Rb2CdPbTe4 (I-42m)

This crystal was derived from Cs2CdGeTe4 (I-42m; itself a constructed crystal) by replacing Cs by Rb, then replacing Ge by Pb.

How was it computed?
r2SCAN: meta-GGA DFT (VASP), gave the structure
HSE06: hybrid DFT (VASP), relaxed for itself
PBEsol: plane-wave DFT (GPAW), relaxed for itself

Computing times, on virtual CPUs of a shared Intel Xeon server
Method | k-points | One run
r2SCAN (VASP) | 7×7×7 | not given
PBEsol (GPAW) | 7×7×7 | 3.9 min on 2 CPUs
TPSSh (VASP) | 2×2×2 | not given
HSE06 (VASP) | 2×2×2 | not given
One run is the wall time to compute the 8-atom cell from scratch, at fixed geometry with those k-points, plus any analysis of its bands, orbitals and charges, which differs between methods. Semilocal runs correct the energies, forces and stresses of TPSSh (VASP) and HSE06 (VASP) for a coarse k-mesh, and a single run's time leaves them out.

Spin-orbit coupling is left out of the properties listed below, though the crystal holds Pb and Te. The HSE06 k-mesh is coarse, which can put its gap about 0.05 eV off.

Where are the atoms?
data_Rb2CdPbTe4
_symmetry_space_group_name_H-M 'I-42m'
_symmetry_Int_Tables_number 121
_cell_length_a 8.968
_cell_length_b 8.968
_cell_length_c 7.522
_cell_angle_alpha 90
_cell_angle_beta 90
_cell_angle_gamma 90
loop_
_atom_site_label
_atom_site_fract_x
_atom_site_fract_y
_atom_site_fract_z
Pb1 0 0 0.5
Cd1 0 0 0
Te1 0.3271 0.3271 0.2478
Rb1 0 0.5 0

Cd has 4 Te at 2.90 Å.

What is known of its stability?
At 0 K, PBEsol finds no imaginary vibration at the zone centre.

What does the calculation predict?
Band gap (eV): r2SCAN gives 0.33, HSE06 gives 0.86, PBEsol gives 0.00
Formation energy (eV/atom): r2SCAN gives −0.737, HSE06 gives −0.678, PBEsol gives −0.537
Volume per atom (Å³): r2SCAN gives 37.81, HSE06 gives 38.08, PBEsol gives 35.27
Bulk modulus (GPa): r2SCAN gives 17, PBEsol gives 17
Harmonic-mean electron mass (m_e): r2SCAN gives 0.311, HSE06 gives 0.334
Harmonic-mean hole mass (m_e): r2SCAN gives 0.75, HSE06 gives 0.73

In r2SCAN the valence edge is mainly Te p; the conduction edge is mainly Te p and Pb s.